Relaxed point defects in Cr5N6 (P63/mcm)

Each is one defect in a periodic cell, named by the atoms that it adds and removes. Nearby atoms may have rearranged, and its site needn't be the most stable one. Unless it was free, the lattice is the bulk crystal's, which may come from another functional.

One interstitial Li atom (Cr40LiN48, net moment 0.1 μB), relaxed in r2SCAN with the lattice free:
89
Lattice="4.7092 -8.1638 0.0024 14.1346 -8.1598 0.0048 4.7084 -16.3309 10.0416" pbc="T T T"
N 17.224 -16.32 1.326
N 14.953 -14.91 1.328
N 12.587 -13.654 1.296
N 10.163 -12.246 1.295
N 14.877 -12.242 1.322
N 7.879 -10.824 1.325
N 12.591 -10.832 1.297
N 5.525 -9.574 1.321
N 10.231 -9.57 1.321
N 7.803 -8.167 1.322
N 5.524 -6.751 1.321
N 3.164 -5.497 1.319
Cr 18.076 -17.654 2.504
Cr 15.673 -16.322 2.511
Cr 13.366 -14.991 2.501
Cr 11.008 -13.581 2.513
Cr 15.725 -13.572 2.514
Cr 8.607 -12.242 2.498
Cr 13.324 -12.242 2.508
Cr 6.299 -10.91 2.509
Cr 11.008 -10.904 2.509
Cr 8.656 -9.491 2.513
Cr 6.25 -8.161 2.507
Cr 3.943 -6.829 2.507
N 17.303 -18.987 3.691
N 14.948 -17.736 3.697
N 12.511 -16.32 3.697
N 10.233 -14.909 3.699
N 14.945 -14.906 3.698
N 7.882 -13.654 3.692
N 12.594 -13.656 3.686
N 5.445 -12.242 3.696
N 10.155 -12.241 3.687
N 7.881 -10.828 3.696
N 5.523 -9.574 3.69
N 3.09 -8.162 3.692
Cr 18.845 -21.771 5.019
Cr 14.134 -19.059 5.019
Cr 11.776 -17.69 5.018
Cr 16.492 -17.688 5.017
Cr 7.065 -14.974 5.017
Cr 11.781 -14.972 5.017
Cr 9.423 -13.605 5.016
Cr 4.712 -10.892 5.015
N 20.477 -24.478 6.339
N 18.039 -23.08 6.34
N 15.671 -21.816 6.342
N 13.412 -20.4 6.346
N 18.12 -20.397 6.337
N 10.967 -18.999 6.344
N 15.682 -19 6.339
N 8.607 -17.74 6.34
N 13.318 -17.738 6.337
N 11.056 -16.32 6.336
N 8.615 -14.918 6.333
N 6.248 -13.659 6.344
Cr 19.614 -25.818 7.523
Cr 17.309 -24.487 7.523
Cr 14.904 -23.157 7.525
Cr 12.548 -21.744 7.524
Cr 17.259 -21.736 7.524
Cr 10.232 -20.408 7.521
Cr 14.952 -20.404 7.534
Cr 7.835 -19.076 7.524
Cr 12.551 -19.07 7.525
Cr 10.194 -17.658 7.532
Cr 7.886 -16.327 7.52
Cr 5.481 -14.995 7.531
N 20.391 -27.16 8.713
N 18.027 -25.893 8.715
N 15.765 -24.482 8.708
N 13.324 -23.088 8.713
N 18.029 -23.084 8.711
N 10.959 -21.815 8.738
N 15.674 -21.818 8.712
N 8.69 -20.406 8.709
N 13.402 -20.405 8.737
N 10.967 -19.007 8.738
N 8.599 -17.735 8.71
N 6.341 -16.329 8.704
Cr 21.208 -31.287 10.04
Cr 14.099 -27.182 10.039
Cr 18.895 -27.182 10.039
Cr 16.494 -25.801 10.036
Cr 11.786 -23.171 10.036
Cr 9.384 -21.791 10.034
Cr 14.179 -21.79 10.036
Li 11.781 -20.407 10.035
Cr 7.071 -17.684 10.033
